Relaxed crystal structures

Ca2Ir2Si (C2/c), relaxed in PBE:
{"group": "C2/c", "cell": {"a": 9.74, "b": 5.86, "c": 7.325, "beta": 100.35}, "sites": [["Ca", "8f", 0.146, 0.1308, 0.1391], ["Ir", "8f", 0.1325, 0.3574, 0.51], ["Si", "4e", 0, 0.5639, 0.25]]}

CaIrSi3 (I4mm), relaxed in PBE:
{"group": "I4mm", "cell": {"a": 4.22, "c": 9.882}, "sites": [["Ca", "2a", 0, 0, 0], ["Ir", "2a", 0, 0, 0.6468], ["Si", "2a", 0, 0, 0.4083], ["Si", "4b", 0, 0.5, 0.2584]]}

Ca2IrAu (Fm-3m), relaxed in PBE:
{"group": "Fm-3m", "cell": {"a": 7.038}, "sites": [["Ca", "8c", 0.25, 0.25, 0.25], ["Ir", "4a", 0, 0, 0], ["Au", "4b", 0.5, 0.5, 0.5]]}

Y2IrAu (Fm-3m), relaxed in PBE:
{"group": "Fm-3m", "cell": {"a": 7.03}, "sites": [["Y", "8c", 0.25, 0.25, 0.25], ["Ir", "4a", 0, 0, 0], ["Au", "4b", 0.5, 0.5, 0.5]]}

Y2IrCd (Fm-3m), relaxed in PBE:
{"group": "Fm-3m", "cell": {"a": 7.132}, "sites": [["Y", "8c", 0.25, 0.25, 0.25], ["Ir", "4a", 0, 0, 0], ["Cd", "4b", 0.5, 0.5, 0.5]]}

Y2IrHg (Fm-3m), relaxed in PBE:
{"group": "Fm-3m", "cell": {"a": 7.132}, "sites": [["Y", "8c", 0.25, 0.25, 0.25], ["Ir", "4a", 0, 0, 0], ["Hg", "4b", 0.5, 0.5, 0.5]]}
